Relaxed structures: R-3m KTbS2(10-11) on R-3m Sb2Te3(0001)

4 cells of KTbS2(10-11) on 7 of Sb2Te3(0001), with [01-1-1] along [10-10]; the film is strained by −1.9% and −4.8% in the plane and +1.6% along its normal. The learned potential PET-MAD placed the film on the substrate, for up to three pairs of terminations. DFT then relaxed up to 6 Å on each side of the interface, with the rest of the substrate held and the rest of the film rigid, and the same atoms of each slab alone.

The interface (24 K, 48 S, 42 Sb, 24 Tb and 63 Te atoms), relaxed in r2SCAN+rVV10:
201
Lattice="0 7.4168 0 -14.9872 -3.7084 0 0 0 67.2" pbc="T T F"
Te -12.841 0 7.679
Te -8.559 0 7.679
Te -4.277 0 7.679
Te -14.982 3.709 7.679
Te -10.7 3.709 7.679
Te -6.418 3.709 7.679
Te -2.136 3.709 7.679
Sb -12.842 -2.469 9.37
Sb -14.983 1.239 9.37
Sb -10.701 1.239 9.37
Sb -6.419 1.239 9.37
Sb -2.137 1.239 9.37
Sb -8.56 4.948 9.37
Sb -4.278 4.948 9.37
Te -14.985 -1.234 11.342
Te -10.703 -1.234 11.342
Te -6.421 -1.234 11.342
Te -12.844 2.474 11.342
Te -8.562 2.474 11.342
Te -4.28 2.474 11.342
Te -2.139 6.183 11.342
Sb -12.846 0 13.31
Sb -8.564 0 13.31
Sb -4.282 0 13.31
Sb 0 0 13.31
Sb -10.705 3.708 13.31
Sb -6.423 3.708 13.31
Sb -2.141 3.708 13.31
Te -12.846 -2.472 15.011
Te -10.705 1.236 15.011
Te -6.423 1.236 15.011
Te -2.141 1.236 15.011
Te -8.564 4.944 15.011
Te -4.282 4.944 15.011
Te 0 4.944 15.011
Te -10.705 -1.236 18.04
Te -6.423 -1.236 18.04
Te -12.846 2.472 18.04
Te -8.564 2.472 18.04
Te -4.282 2.472 18.04
Te 0 2.472 18.04
Te -2.141 6.181 18.04
Sb -12.846 0 19.741
Sb -8.564 0 19.741
Sb -4.282 0 19.741
Sb 0 0 19.741
Sb -10.705 3.708 19.741
Sb -6.423 3.708 19.741
Sb -2.141 3.708 19.741
Te -12.846 -2.472 21.715
Te -10.705 1.236 21.715
Te -6.423 1.236 21.715
Te -2.141 1.236 21.715
Te -8.564 4.944 21.715
Te -4.282 4.944 21.715
Te 0 4.944 21.715
Sb -10.705 -1.236 23.689
Sb -6.423 -1.236 23.689
Sb -12.846 2.472 23.689
Sb -8.564 2.472 23.689
Sb -4.282 2.472 23.689
Sb 0 2.472 23.689
Sb -2.141 6.181 23.689
Te -12.846 0 25.39
Te -8.564 0 25.39
Te -4.282 0 25.39
Te 0 0 25.39
Te -10.705 3.708 25.39
Te -6.423 3.708 25.39
Te -2.141 3.708 25.39
Te -12.846 -2.472 28.419
Te -10.705 1.236 28.419
Te -6.423 1.236 28.419
Te -2.141 1.236 28.419
Te -8.564 4.944 28.419
Te -4.282 4.944 28.419
Te 0 4.944 28.419
Sb -10.705 -1.236 30.12
Sb -6.423 -1.236 30.12
Sb -12.846 2.472 30.12
Sb -8.564 2.472 30.12
Sb -4.282 2.472 30.12
Sb 0 2.472 30.12
Sb -2.141 6.181 30.12
Te -12.845 -0.001 32.114
Te -8.585 -0.006 32.09
Te -4.274 0.001 32.097
Te -14.984 3.705 32.102
Te -10.707 3.706 32.109
Te -6.411 3.695 32.092
Te -2.127 3.693 32.123
Sb -6.444 1.181 34.002
Sb -12.831 -2.456 34.067
Sb -10.714 1.226 34.081
Sb -2.101 1.261 34.066
Sb -4.319 4.945 34.126
Sb -0.043 4.903 34.149
Sb -8.549 4.961 34.106
Te -4.354 2.429 35.68
Te -8.526 2.481 35.748
Te -10.682 -1.277 35.783
Te -14.978 -1.243 35.823
Te -6.421 -1.248 35.827
Te -12.859 2.473 35.799
Te -2.154 6.146 35.842
K -10.535 1.286 38.362
K -2.742 3.278 38.438
S -11.774 -1.365 39.14
S -8.062 -0.365 39.126
S -4.239 0.536 39.087
S -0.512 1.461 39.18
Tb -5.834 -1.239 40.229
Tb -13.313 -3.164 40.276
Tb -9.547 -2.213 40.283
Tb -2.062 -0.355 40.277
S -10.978 2.976 41.027
S -7.237 3.978 41.044
S -3.51 4.859 41.022
S -14.753 2.079 41.056
K -4.822 2.239 41.721
K -12.32 0.365 41.752
K -8.489 1.331 41.771
K -1.006 3.167 41.811
S -6.052 -0.372 42.747
S -13.545 -2.246 42.766
S -9.816 -1.299 42.763
S -2.327 0.554 42.763
Tb -11.252 3.954 43.64
Tb -7.507 4.895 43.624
Tb -3.766 5.814 43.634
Tb -0.019 6.741 43.631
S -12.729 1.889 44.578
S -8.982 2.816 44.578
S -5.235 3.743 44.578
S -1.488 4.67 44.578
K -14.006 -0.716 45.384
K -10.259 0.212 45.384
K -6.512 1.139 45.384
K -2.765 2.066 45.384
S -11.534 -2.392 46.191
S -7.788 -1.465 46.191
S -4.041 -0.538 46.191
S -0.294 0.389 46.191
Tb -12.999 2.964 47.139
Tb -9.252 3.891 47.139
Tb -5.505 4.818 47.139
Tb -1.758 5.745 47.139
S -14.461 0.903 48.088
S -10.715 1.831 48.088
S -6.968 2.758 48.088
S -3.221 3.685 48.088
K -11.992 -0.774 48.894
K -8.245 0.153 48.894
K -4.498 1.08 48.894
K -0.751 2.007 48.894
S -13.267 4.039 49.701
S -9.52 4.966 49.701
S -5.774 5.893 49.701
S -2.027 6.82 49.701
Tb -14.732 1.978 50.649
Tb -10.985 2.905 50.649
Tb -7.238 3.832 50.649
Tb -3.491 4.76 50.649
S -12.447 0.845 51.598
S -8.701 1.772 51.598
S -4.954 2.699 51.598
S -1.207 3.626 51.598
K -13.724 -1.76 52.403
K -9.978 -0.832 52.403
K -6.231 0.095 52.403
K -2.484 1.022 52.403
S -11.253 3.981 53.211
S -7.506 4.908 53.211
S -3.76 5.835 53.211
S -0.013 6.762 53.211
Tb -12.727 1.908 54.151
Tb -8.98 2.852 54.157
Tb -5.234 3.762 54.151
Tb -1.487 4.706 54.157
S -14.186 -0.228 55.004
S -10.416 0.696 54.995
S -6.693 1.626 55.004
S -2.922 2.551 54.995
K -11.729 -1.939 55.983
K -7.928 -0.983 56.038
K -4.235 -0.085 55.983
K -0.434 0.871 56.038
S -12.993 2.836 56.722
S -5.5 4.69 56.722
S -9.24 3.817 56.777
S -1.746 5.671 56.777
Tb -14.4 0.638 57.513
Tb -10.689 1.6 57.473
Tb -6.906 2.492 57.513
Tb -3.195 3.454 57.473
S -12.186 -0.248 58.585
S -4.693 1.607 58.585
S -8.504 0.772 58.676
S -1.01 2.626 58.676
K -9.792 -1.828 59.518
K -2.298 0.026 59.518

The strained slab of R-3m KTbS2(10-11) alone (24 K, 48 S and 24 Tb atoms), relaxed in r2SCAN+rVV10:
96
Lattice="0 7.4168 0 -14.9872 -3.7084 0 0 0 34.56" pbc="T T F"
K -10.433 1.233 6.635
K -2.94 3.087 6.633
S -11.732 -1.352 7.484
S -4.238 0.502 7.484
S -8.038 -0.34 7.568
S -0.545 1.515 7.57
Tb -13.323 -3.089 8.667
Tb -9.542 -2.186 8.698
Tb -5.829 -1.235 8.667
Tb -2.049 -0.332 8.698
S -14.73 2.127 9.45
S -10.986 2.998 9.387
S -7.236 3.981 9.45
S -3.493 4.852 9.387
K -12.309 0.393 10.124
K -4.814 2.247 10.125
K -8.499 1.348 10.187
K -1.005 3.202 10.189
S -13.539 -2.211 11.165
S -9.817 -1.281 11.171
S -6.045 -0.357 11.164
S -2.324 0.573 11.171
Tb -11.25 3.968 12.028
Tb -7.504 4.911 12.031
Tb -3.756 5.822 12.029
Tb -0.011 6.766 12.031
S -12.724 1.909 12.972
S -8.977 2.836 12.972
S -5.23 3.763 12.972
S -1.484 4.69 12.972
K -14.001 -0.695 13.777
K -10.254 0.232 13.777
K -6.508 1.159 13.777
K -2.761 2.086 13.777
S -11.53 -2.372 14.584
S -7.783 -1.445 14.584
S -4.036 -0.518 14.584
S -0.289 0.409 14.584
Tb -12.994 2.984 15.533
Tb -9.247 3.911 15.533
Tb -5.5 4.838 15.533
Tb -1.754 5.765 15.533
S -14.457 0.923 16.481
S -10.71 1.851 16.481
S -6.963 2.778 16.481
S -3.216 3.705 16.481
K -11.987 -0.754 17.287
K -8.24 0.173 17.287
K -4.493 1.1 17.287
K -0.747 2.027 17.287
S -13.263 4.059 18.094
S -9.516 4.986 18.094
S -5.769 5.913 18.094
S -2.022 6.84 18.094
Tb -14.727 1.998 19.043
Tb -10.98 2.925 19.043
Tb -7.233 3.852 19.043
Tb -3.486 4.78 19.043
S -12.443 0.865 19.991
S -8.696 1.792 19.991
S -4.949 2.719 19.991
S -1.202 3.646 19.991
K -13.72 -1.739 20.797
K -9.973 -0.812 20.797
K -6.226 0.115 20.797
K -2.479 1.042 20.797
S -11.249 4.001 21.604
S -7.502 4.928 21.604
S -3.755 5.855 21.604
S -0.008 6.782 21.604
Tb -12.723 1.928 22.545
Tb -5.229 3.782 22.545
Tb -8.976 2.872 22.55
Tb -1.482 4.726 22.55
S -14.182 -0.208 23.398
S -10.412 0.717 23.389
S -6.688 1.646 23.398
S -2.918 2.571 23.389
K -11.725 -1.919 24.376
K -7.923 -0.963 24.432
K -4.231 -0.065 24.376
K -0.43 0.892 24.432
S -12.989 2.856 25.115
S -5.495 4.71 25.115
S -9.236 3.837 25.171
S -1.742 5.691 25.171
Tb -14.395 0.658 25.907
Tb -10.684 1.62 25.866
Tb -6.902 2.513 25.907
Tb -3.191 3.474 25.866
S -12.182 -0.228 26.979
S -4.688 1.627 26.979
S -8.499 0.792 27.069
S -1.006 2.646 27.069
K -9.787 -1.808 27.911
K -2.294 0.046 27.911
